Relaxed structures from a DFT study of these cases:
- an N dangling bond (backed by two Si) with added F near the interface of Si3N4 on Si(001)
- an N dangling bond (backed by two Si) near the interface of Si3N4 on Si(001)

They can include metastable forms and reference structures, such as a clean host or a free molecule. Learned potentials proposed many of the starting structures, and made any amorphous part.

A periodic cell (FH18N72Si163, charge +1), relaxed in r2SCAN:
254
Lattice="11.5491 0 0 0 11.5491 0 0.5542 0.4135 28.1478" pbc="T T T"
Si 6.583 8.921 0.001
N 11.423 5.035 0.092
N 6.604 10.616 0.143
H 0.045 6.029 0.192
N 4.028 3.9 0.377
N 4.176 0.207 0.594
Si 9.739 0.433 0.799
Si 9.942 4.537 0.949
Si 9.729 8.457 0.93
Si 2.5 3.458 1.073
Si 5.607 3.794 1.136
Si 2.562 11.527 1.238
Si 2.806 7.741 1.285
Si 5.669 11.383 1.413
Si 5.198 7.809 1.46
Si 9.968 2.36 2.227
Si 2.125 5.677 2.31
Si 9.76 6.381 2.365
Si 5.99 1.925 2.542
Si 5.865 5.799 2.453
Si 9.624 10.17 2.49
Si 2.153 9.629 2.579
Si 2.268 1.838 2.688
Si 5.709 9.62 2.912
Si 8.023 2.162 3.711
Si 0.182 6.042 3.672
Si 7.85 6.044 3.736
Si 0.207 2.145 3.782
Si 0.088 9.879 3.76
Si 3.962 5.77 3.855
Si 7.801 9.842 3.943
Si 4.15 1.936 4.028
Si 3.835 9.74 4.204
Si 0.167 4.112 5.109
Si 7.909 4.083 5.103
Si 0.148 7.917 5.134
Si 0.15 0.223 5.193
Si 7.877 0.27 5.214
Si 7.835 7.874 5.23
Si 4.031 3.932 5.285
Si 3.942 7.689 5.303
Si 3.992 0.124 5.479
Si 6.004 4.028 6.549
Si 9.807 4.056 6.506
Si 9.787 7.853 6.541
Si 9.787 0.18 6.589
Si 2.052 4.027 6.555
Si 2.006 7.845 6.596
Si 5.915 7.834 6.589
Si 2 0.2 6.676
Si 5.995 0.183 6.671
Si 9.782 2.148 7.911
Si 9.784 5.946 7.931
Si 9.781 9.769 7.939
Si 2.018 2.149 7.978
Si 5.95 2.141 7.971
Si 2.034 5.93 7.95
Si 5.938 5.925 7.953
Si 2.049 9.767 7.963
Si 5.947 9.754 7.963
Si 3.984 2.148 9.289
Si 7.879 2.143 9.312
Si 11.66 2.148 9.333
Si 7.86 5.945 9.306
Si 11.684 5.933 9.326
Si 3.983 5.955 9.281
Si 7.858 9.734 9.328
Si 11.689 9.741 9.336
Si 3.995 9.766 9.297
Si 3.983 0.176 10.588
Si 7.852 0.173 10.599
Si 11.688 0.175 10.608
Si 3.965 4.063 10.671
Si 7.84 4.058 10.707
Si 11.685 4.056 10.727
Si 3.982 7.844 10.693
Si 7.836 7.819 10.73
Si 11.698 7.82 10.735
Si 2.066 0.198 11.949
Si 5.91 0.209 11.926
Si 5.877 4.082 12.041
Si 9.77 11.664 11.95
Si 2.077 4.075 12.086
Si 9.763 4.068 12.076
Si 2.086 7.825 12.116
Si 5.883 7.821 12.096
Si 9.763 7.779 12.097
Si 9.762 2.052 13.247
Si 2.108 2.099 13.341
Si 5.836 2.119 13.306
Si 9.769 9.757 13.341
Si 2.023 9.851 13.323
Si 5.93 9.853 13.284
Si 2.104 5.925 13.592
Si 5.838 5.91 13.558
Si 9.763 5.912 13.577
Si 7.81 2.015 14.522
Si 11.684 2.014 14.577
Si 3.987 10.007 14.58
Si 7.835 9.74 14.665
Si 11.669 9.75 14.728
Si 3.982 2.204 14.795
Si 7.773 5.839 14.912
Si 11.724 5.914 14.974
Si 3.981 5.93 15.12
Si 7.812 11.715 15.92
Si 4.036 8.217 15.993
Si 11.584 11.719 16.001
Si 3.972 0.28 16.112
Si 7.826 3.732 16.072
Si 11.66 3.785 16.073
Si 7.761 7.869 16.12
Si 11.803 7.945 16.265
Si 3.957 3.823 16.583
H 9.608 9.747 17.164
Si 9.641 0.667 17.294
Si 9.753 3.16 17.292
Si 9.717 8.255 17.338
Si 5.879 8.524 17.411
Si 5.983 11.697 17.402
Si 1.942 11.793 17.384
Si 2.278 8.644 17.467
Si 6.138 3.207 17.657
Si 1.755 3.334 17.704
N 6.029 10.118 18.163
N 2.033 10.264 18.254
N 1.584 1.655 18.442
N 6.22 1.539 18.475
N 5.644 7.321 18.604
H 6.363 6.612 18.697
N 2.712 7.492 18.661
N 9.765 4.022 18.868
N 6.642 4.306 18.94
N 1.282 4.55 18.897
H 6.729 10.063 18.914
N 3.968 5.122 19.343
Si 4.194 6.897 19.402
H 11.708 7.205 19.418
Si 9.891 11.123 19.41
N 11.101 9.863 19.484
Si 9.807 8.671 19.639
Si 8.194 4.046 19.692
Si 11.298 4.281 19.741
Si 1.197 10.191 19.801
Si 1.543 7.373 19.949
Si 0.738 1.401 20.014
N 8.718 10.044 20.128
N 10.639 0.872 20.174
Si 6.427 1.7 20.237
Si 5.326 4.389 20.164
Si 2.471 4.811 20.209
H 10.004 1.643 20.36
N 7.888 2.551 20.604
N 0.472 2.948 20.612
N 1.713 8.905 20.705
N 5.223 2.789 20.794
H 4.094 10.605 20.807
N 1.561 11.6 20.803
N 2.059 6.222 21.036
N 4.209 7.596 21.036
N 9.245 7.726 20.997
N 8.335 4.99 21.143
H 6.026 8.557 21.212
N 10.926 5.08 21.269
N 5.498 5.592 21.291
N 5.928 0.546 21.512
Si 3.123 8.704 21.629
Si 8.329 9.185 21.607
N 3.132 4.216 21.708
H 6.355 5.867 21.732
Si 9.545 6.124 21.701
N 6.604 9.209 21.762
N 3.923 10.349 21.79
Si 8.373 3.507 22.011
Si 11.266 3.477 22.029
Si 3.888 5.984 21.978
Si 4.906 1.844 22.205
Si 5.767 10.577 22.338
Si 2.572 11.549 22.257
N 3.203 1.564 22.366
N 9.848 2.671 22.363
H 11.582 8.802 22.382
Si 2.527 3.111 22.811
H 11.036 11.575 22.81
N 11.348 8.019 22.982
N 2.528 8.271 23.104
N 0.843 3.017 23.189
N 8.98 9.534 23.22
F 5.929 4.357 23.263
N 9.29 6.436 23.436
N 8.183 3.787 23.737
N 4.115 6.053 23.778
Si 1.202 7.504 23.782
Si 9.869 8.088 23.802
N 2.121 10.889 23.836
N 10.903 11.517 23.819
N 8.241 0.94 23.872
N 5.415 1.979 23.884
Si 9.198 2.375 23.921
N 1.387 5.856 24.002
N 6.081 10.814 24.031
Si 9.236 11.066 24.172
N 3.071 3.552 24.362
H 0.572 5.397 24.39
H 4.4 7.878 24.414
Si 2.696 9.301 24.437
Si 6.608 0.888 24.482
Si 5.556 5.331 24.453
Si 8.409 5.331 24.511
Si 2.834 5.264 24.695
Si 0.496 2.776 24.828
N 4.331 8.84 24.76
Si 0.801 11.57 24.791
N 6.954 6.214 24.901
N 10.35 2.479 25.102
Si 4.444 2.833 25.099
N 1.415 8.436 25.289
Si 5.615 9.749 25.335
N 1.32 1.503 25.544
N 10.131 8.398 25.528
N 5.182 4.256 25.733
N 11.974 4.139 25.854
N 8.823 10.821 25.852
N 9.157 4.886 26.02
N 6.611 1.018 26.223
Si 10.355 3.733 26.235
Si 11.681 9.027 26.235
N 11.918 10.713 26.152
N 7.003 8.809 26.263
Si 8.826 9.195 26.316
N 3.946 1.766 26.359
N 2.808 5.406 26.44
Si 6.66 7.001 26.448
N 4.795 10.599 26.547
Si 2.315 1.739 26.946
Si 5.059 0.656 27.013
Si 4.465 5.223 27.009
N 5.145 6.724 26.984
H 4.104 10.043 27.034
Si 8.035 11.919 27.038
Si 1.442 4.625 27.111
H 10.334 3.29 27.638
N 7.835 6.591 27.626
Si 8.591 5.094 27.661
Si 12.028 11.058 27.827
N 9.073 1.316 27.905
N 2.039 3.211 27.907
H 8.467 7.324 27.929
H 2.928 8.371 28.027
N 8.873 8.994 28.033
N 11.633 9.229 28.018
N 2.049 11.9 28.006
H 7.744 2.979 28.061
N 7.422 3.949 28.14

A periodic cell (FH18N72Si163, charge +1), relaxed in r2SCAN:
254
Lattice="11.5491 0 0 0 11.5491 0 0.5542 0.4135 28.1478" pbc="T T T"
N 6.907 3.52 0.035
Si 6.574 8.913 0.011
N 11.468 5.007 0.128
H 0.091 6.002 0.221
N 6.604 10.607 0.158
N 4.061 3.87 0.443
N 4.182 0.176 0.606
Si 9.745 0.427 0.814
Si 9.981 4.52 0.981
Si 9.731 8.458 0.951
Si 2.527 3.422 1.116
Si 5.65 3.776 1.181
Si 2.82 7.718 1.307
Si 2.572 11.502 1.254
Si 5.676 11.371 1.429
Si 5.21 7.798 1.488
Si 9.989 2.345 2.251
Si 2.147 5.656 2.336
Si 9.783 6.377 2.38
Si 5.892 5.792 2.479
Si 9.637 10.168 2.511
Si 6.014 1.903 2.572
Si 2.165 9.608 2.598
Si 2.285 1.804 2.721
Si 5.724 9.612 2.932
Si 8.046 2.152 3.735
Si 0.203 6.036 3.689
Si 0.225 2.133 3.806
Si 7.877 6.041 3.755
Si 0.102 9.874 3.777
Si 3.985 5.763 3.876
Si 7.816 9.84 3.963
Si 4.17 1.926 4.053
Si 3.849 9.734 4.221
Si 0.187 4.107 5.123
Si 7.931 4.079 5.119
Si 0.169 7.912 5.149
Si 0.169 0.214 5.213
Si 7.899 0.265 5.237
Si 7.858 7.872 5.246
Si 4.051 3.925 5.304
Si 3.964 7.684 5.32
Si 4.012 0.115 5.501
Si 9.83 4.057 6.52
Si 9.809 0.178 6.609
Si 2.071 4.029 6.568
Si 6.026 4.031 6.562
Si 2.027 7.849 6.609
Si 5.937 7.837 6.603
Si 9.81 7.855 6.556
Si 2.019 0.201 6.694
Si 6.016 0.184 6.69
Si 9.807 2.151 7.923
Si 9.807 5.948 7.942
Si 5.972 2.146 7.982
Si 2.037 2.153 7.99
Si 2.055 5.934 7.961
Si 5.96 5.929 7.965
Si 2.071 9.769 7.978
Si 5.971 9.756 7.978
Si 9.806 9.77 7.955
Si 4.004 2.16 9.296
Si 7.903 2.156 9.317
Si 11.681 2.156 9.349
Si 11.707 5.943 9.337
Si 4.003 5.966 9.289
Si 7.884 5.954 9.314
Si 7.883 9.742 9.341
Si 4.019 9.775 9.307
Si 11.713 9.748 9.351
Si 4.008 0.19 10.591
Si 7.879 0.189 10.599
Si 11.712 0.182 10.622
Si 3.984 4.076 10.678
Si 7.865 4.069 10.713
Si 11.707 4.069 10.737
Si 7.862 7.826 10.739
Si 11.721 7.829 10.748
Si 4.005 7.854 10.7
Si 5.938 0.233 11.92
Si 2.096 0.214 11.956
Si 5.899 4.1 12.039
Si 9.789 11.683 11.957
Si 2.098 4.093 12.095
Si 9.785 4.087 12.086
Si 2.111 7.841 12.125
Si 5.908 7.835 12.098
Si 9.786 7.796 12.109
Si 2.132 2.116 13.346
Si 5.865 2.14 13.303
Si 9.795 2.071 13.253
Si 9.776 9.778 13.347
Si 2.058 9.868 13.33
Si 5.964 9.877 13.268
Si 2.125 5.944 13.601
Si 5.864 5.924 13.556
Si 9.783 5.931 13.59
Si 7.839 2.044 14.516
Si 11.714 2.04 14.59
Si 4.037 10.032 14.571
Si 7.841 9.757 14.677
Si 11.686 9.8 14.709
Si 4.011 2.22 14.79
Si 7.789 5.86 14.921
Si 11.744 5.941 14.985
Si 4.011 5.937 15.116
Si 7.828 11.748 15.909
Si 4.092 8.229 15.97
Si 11.609 11.747 16.017
Si 4.004 0.3 16.109
Si 7.86 3.755 16.072
Si 11.705 3.81 16.09
Si 7.743 7.883 16.14
Si 11.796 8.003 16.234
Si 3.992 3.831 16.579
H 9.556 9.81 17.117
Si 9.65 0.702 17.287
Si 9.79 3.18 17.29
Si 9.702 8.327 17.313
Si 1.983 0.256 17.389
Si 2.319 8.699 17.382
Si 6.01 11.737 17.403
Si 5.877 8.557 17.459
Si 6.176 3.22 17.652
Si 1.802 3.332 17.726
N 6.066 10.165 18.154
N 2.082 10.266 18.241
N 6.242 1.57 18.481
N 1.639 1.658 18.458
N 2.712 7.442 18.511
N 5.597 7.444 18.736
H 11.528 7.153 18.843
N 9.812 4.014 18.878
N 6.683 4.316 18.931
N 1.319 4.538 18.924
H 6.722 10.118 18.942
H 6.401 7.013 19.18
N 3.981 5.13 19.395
Si 4.132 6.879 19.396
N 11.097 9.909 19.389
Si 9.898 11.167 19.399
Si 1.291 7.319 19.495
Si 9.801 8.719 19.628
Si 8.236 4.048 19.691
Si 11.335 4.249 19.774
Si 1.205 10.167 19.776
Si 0.804 1.377 20.035
Si 5.384 4.408 20.144
N 10.688 0.895 20.152
N 8.746 10.082 20.157
Si 6.452 1.722 20.255
Si 2.461 4.912 20.258
H 10.069 1.666 20.375
N 1.516 8.726 20.511
N 7.927 2.56 20.595
N 0.554 2.931 20.654
N 5.246 2.833 20.815
N 1.672 6.331 20.788
N 1.597 11.543 20.798
H 4.011 10.208 20.903
N 9.276 7.736 20.988
N 8.405 4.972 21.149
N 4.031 7.304 21.125
H 6.067 8.583 21.168
N 10.941 5.028 21.305
N 5.766 5.574 21.305
N 6.011 0.589 21.526
Si 2.455 7.748 21.506
Si 8.332 9.198 21.62
H 6.672 5.48 21.73
Si 9.588 6.127 21.718
N 6.61 9.222 21.748
N 3.126 4.453 21.806
N 4.003 10.426 21.9
Si 8.447 3.478 22.007
Si 11.303 3.447 22.058
Si 4.936 1.832 22.206
Si 4.302 5.871 22.151
Si 2.68 11.515 22.223
N 3.209 1.624 22.328
Si 5.71 10.585 22.312
N 9.897 2.609 22.374
H 11.581 8.749 22.499
Si 2.572 3.168 22.826
H 11.052 11.517 22.818
N 11.303 7.945 23.05
N 2.379 8.112 23.093
N 0.892 3.059 23.225
N 8.971 9.518 23.244
F 5.957 4.339 23.361
N 9.276 6.417 23.449
N 8.24 3.765 23.732
Si 9.824 8.069 23.844
N 2.128 10.866 23.802
N 10.916 11.484 23.828
N 8.261 0.918 23.896
N 5.431 1.948 23.895
Si 9.231 2.336 23.933
N 4.252 6.044 23.901
Si 1.11 7.437 23.946
N 6.091 10.789 24.026
N 1.404 5.803 24.101
Si 9.249 11.045 24.196
Si 2.691 9.263 24.293
N 3.145 3.564 24.378
H 4.402 7.841 24.383
Si 6.62 0.844 24.485
H 0.658 5.271 24.54
Si 8.468 5.291 24.538
Si 5.648 5.282 24.614
Si 2.899 5.261 24.746
N 4.305 8.812 24.697
Si 0.531 2.749 24.848
Si 0.831 11.539 24.783
N 7.038 6.169 24.984
N 10.386 2.45 25.113
Si 4.481 2.786 25.126
N 1.421 8.455 25.322
Si 5.584 9.721 25.298
N 1.366 1.475 25.538
N 10.125 8.381 25.563
N 5.242 4.168 25.829
N 12.008 4.086 25.909
N 8.836 10.804 25.876
N 9.204 4.843 26.051
N 6.616 0.982 26.23
N 11.912 10.723 26.164
Si 10.387 3.677 26.275
N 7.01 8.783 26.284
Si 11.681 9.042 26.258
Si 8.824 9.182 26.349
N 3.962 1.715 26.37
N 2.857 5.369 26.487
Si 6.714 6.982 26.503
N 4.806 10.544 26.556
Si 5.073 0.602 27.021
Si 2.339 1.704 26.959
N 5.191 6.663 26.99
H 4.058 10.013 26.983
Si 4.508 5.166 27.071
Si 8.04 11.903 27.05
Si 1.483 4.588 27.152
H 10.359 3.238 27.676
Si 8.637 5.07 27.692
N 7.887 6.571 27.681
Si 12.029 11.058 27.84
N 9.071 1.302 27.925
N 2.082 3.174 27.938
H 8.498 7.307 28.011
H 2.941 8.341 28.048
N 11.63 9.237 28.037
N 2.056 11.877 28.026
H 7.772 2.96 28.091
N 8.868 8.993 28.067

A periodic cell (FH18N72Si163, charge +1), relaxed in HSE06:
254
Lattice="11.5491 0 0 0 11.5491 0 0.5542 0.4135 28.1478" pbc="T T T"
Si 6.613 8.885 0.03
N 11.355 4.961 0.098
N 6.607 10.576 0.144
H 0.042 5.933 0.253
N 4.03 3.895 0.395
N 4.184 0.146 0.599
Si 9.752 0.401 0.794
Si 9.763 8.399 0.942
Si 9.893 4.489 1
Si 2.504 3.442 1.109
Si 5.612 3.764 1.161
Si 2.828 7.719 1.324
Si 2.569 11.481 1.263
Si 5.677 11.351 1.435
Si 5.219 7.793 1.513
Si 9.969 2.319 2.221
Si 2.127 5.652 2.317
Si 9.769 6.345 2.372
Si 5.876 5.772 2.473
Si 9.655 10.149 2.456
Si 5.986 1.895 2.552
Si 2.175 9.61 2.6
Si 2.274 1.801 2.687
Si 5.727 9.613 2.935
Si 8.023 2.146 3.712
Si 0.189 6.043 3.689
Si 0.207 2.141 3.783
Si 7.854 6.042 3.754
Si 0.105 9.871 3.77
Si 3.962 5.766 3.864
Si 7.837 9.828 3.937
Si 4.146 1.926 4.044
Si 3.852 9.726 4.229
Si 0.171 4.106 5.103
Si 7.914 4.075 5.098
Si 0.154 7.915 5.138
Si 0.152 0.221 5.189
Si 7.881 0.258 5.207
Si 7.84 7.875 5.234
Si 4.03 3.929 5.286
Si 3.934 7.688 5.314
Si 3.992 0.124 5.488
Si 6.001 4.041 6.545
Si 9.806 4.069 6.502
Si 9.791 7.861 6.548
Si 9.788 0.189 6.589
Si 2.048 4.042 6.555
Si 5.912 7.845 6.592
Si 2.004 7.852 6.612
Si 1.997 0.21 6.683
Si 5.999 0.191 6.672
Si 9.775 2.166 7.9
Si 9.781 5.957 7.931
Si 9.772 9.781 7.94
Si 2.011 2.168 7.975
Si 5.948 2.159 7.962
Si 2.023 5.942 7.961
Si 5.939 5.941 7.951
Si 2.035 9.78 7.974
Si 5.939 9.767 7.967
Si 3.979 2.176 9.283
Si 7.871 2.175 9.304
Si 11.647 2.184 9.325
Si 3.979 5.979 9.283
Si 7.852 5.97 9.306
Si 11.672 5.955 9.337
Si 3.986 9.799 9.304
Si 7.848 9.764 9.332
Si 11.674 9.776 9.347
Si 3.972 0.217 10.593
Si 7.838 0.214 10.594
Si 11.658 0.223 10.607
Si 3.962 4.091 10.675
Si 7.833 4.09 10.706
Si 11.664 4.082 10.736
Si 7.823 7.846 10.731
Si 11.671 7.849 10.741
Si 3.973 7.873 10.697
Si 2.04 0.259 11.936
Si 5.901 0.262 11.927
Si 9.742 0.187 11.956
Si 5.872 4.118 12.045
Si 2.063 4.11 12.079
Si 9.741 4.103 12.086
Si 9.736 7.828 12.107
Si 2.064 7.871 12.107
Si 5.874 7.868 12.102
Si 9.721 2.108 13.29
Si 5.834 2.167 13.326
Si 9.733 9.826 13.328
Si 1.991 9.912 13.295
Si 5.916 9.913 13.287
Si 2.083 2.147 13.353
Si 2.077 5.965 13.573
Si 5.831 5.952 13.559
Si 9.735 5.952 13.581
Si 3.951 10.099 14.535
Si 7.778 2.087 14.594
Si 11.656 2.075 14.589
Si 7.82 9.845 14.674
Si 11.633 9.823 14.691
Si 3.968 2.251 14.791
Si 7.756 5.898 14.93
Si 11.696 5.951 14.957
Si 3.951 5.992 15.083
Si 3.99 8.298 15.921
Si 7.779 0.242 16.003
Si 11.575 11.769 15.997
Si 3.958 0.336 16.118
Si 11.618 3.838 16.101
Si 7.758 7.961 16.091
Si 7.768 3.813 16.158
Si 11.753 8 16.201
Si 3.908 3.888 16.554
H 9.627 9.812 17.245
Si 1.93 0.283 17.349
Si 9.655 0.707 17.322
Si 9.714 3.209 17.33
Si 9.708 8.308 17.327
Si 5.846 8.604 17.301
Si 2.203 8.677 17.366
Si 5.928 11.775 17.457
Si 6.03 3.347 17.739
Si 1.725 3.369 17.707
N 5.993 10.152 18.193
N 2.041 10.28 18.204
N 5.529 7.205 18.274
N 1.579 1.684 18.448
H 6.251 6.5 18.374
N 6.076 1.672 18.554
N 2.594 7.447 18.552
H 6.812 10.088 18.807
N 9.725 4.09 18.911
N 1.255 4.577 18.956
N 6.551 4.467 19.081
Si 4.098 6.845 19.09
N 3.923 5.116 19.366
Si 9.956 11.095 19.398
H 11.667 7.219 19.502
N 11.171 9.823 19.523
Si 9.853 8.649 19.636
Si 8.154 4.13 19.735
Si 11.258 4.282 19.773
Si 1.27 10.196 19.756
Si 1.53 7.398 19.92
Si 0.749 1.39 19.996
N 8.782 10.024 20.115
N 10.678 0.815 20.234
Si 2.43 4.824 20.23
Si 6.37 1.856 20.276
Si 5.24 4.587 20.314
H 10.034 1.584 20.39
N 7.864 2.621 20.606
N 0.421 2.926 20.609
N 1.887 8.91 20.627
N 4.43 7.507 20.728
H 4.183 10.577 20.74
N 1.627 11.594 20.767
H 6.222 8.861 20.917
N 5.265 3.026 21.021
N 2.078 6.291 21.047
N 9.289 7.727 21.018
N 8.285 5.042 21.202
N 10.915 5.056 21.325
N 5.894 0.653 21.511
N 4.798 6.298 21.482
Si 3.293 8.611 21.511
Si 8.416 9.211 21.613
Si 9.534 6.13 21.741
N 6.679 9.294 21.721
N 4.021 10.291 21.716
N 2.935 4.19 21.779
Si 11.219 3.412 22.032
Si 8.332 3.537 22.044
H 5.551 6.555 22.109
Si 2.629 11.482 22.201
Si 4.929 1.895 22.303
H 11.593 8.724 22.322
Si 5.818 10.643 22.314
N 3.239 1.513 22.387
N 9.787 2.671 22.386
Si 3.151 5.842 22.444
H 11.046 11.599 22.822
Si 2.474 2.984 22.869
N 11.392 7.958 22.954
N 2.669 8.122 22.99
F 5.904 4.664 23.092
N 0.798 2.954 23.202
N 9.041 9.523 23.228
H 0.833 5.204 23.492
N 9.305 6.431 23.465
N 1.618 5.788 23.744
Si 1.259 7.483 23.725
N 8.116 3.779 23.765
Si 9.907 8.068 23.811
N 2.165 10.785 23.757
N 10.942 11.506 23.83
N 8.259 0.921 23.905
N 5.466 2.016 23.936
Si 9.166 2.382 23.958
N 4.021 5.968 24.002
N 6.09 10.825 24.011
Si 9.28 11.057 24.209
N 3.049 3.448 24.402
Si 2.794 9.225 24.354
Si 6.634 0.873 24.524
Si 5.539 5.336 24.519
Si 8.402 5.328 24.539
H 4.453 7.789 24.535
N 4.423 8.803 24.663
Si 0.861 11.506 24.771
Si 12.025 2.718 24.859
Si 2.817 5.113 24.888
N 6.956 6.202 24.916
N 10.336 2.502 25.116
Si 4.453 2.775 25.161
N 1.496 8.343 25.205
Si 5.67 9.726 25.327
N 1.335 1.445 25.535
N 10.188 8.377 25.514
N 5.166 4.208 25.749
N 12.028 4.14 25.807
N 8.857 10.786 25.866
N 9.166 4.899 26.033
N 12.045 10.616 26.119
N 6.618 0.964 26.244
Si 10.389 3.778 26.237
N 7.036 8.784 26.247
Si 11.749 8.955 26.22
Si 8.867 9.159 26.333
N 3.953 1.692 26.376
Si 6.663 6.99 26.46
N 4.798 10.543 26.514
N 2.767 5.361 26.557
N 5.115 6.703 26.873
Si 5.071 0.583 27.045
Si 2.323 1.672 26.977
H 4.156 9.958 27.032
Si 4.47 5.202 27.056
Si 8.053 11.884 27.071
Si 1.399 4.536 27.183
H 10.41 3.274 27.615
N 7.804 6.554 27.646
Si 8.571 5.054 27.691
Si 12.051 10.998 27.812
N 9.093 1.298 27.89
N 2.039 3.136 27.929
H 8.432 7.281 27.968
N 8.896 8.939 28.031
N 11.653 9.169 27.981
N 2.067 11.834 28.01
H 7.745 2.95 28.092
N 7.391 3.909 28.126
H 2.974 8.369 28.06
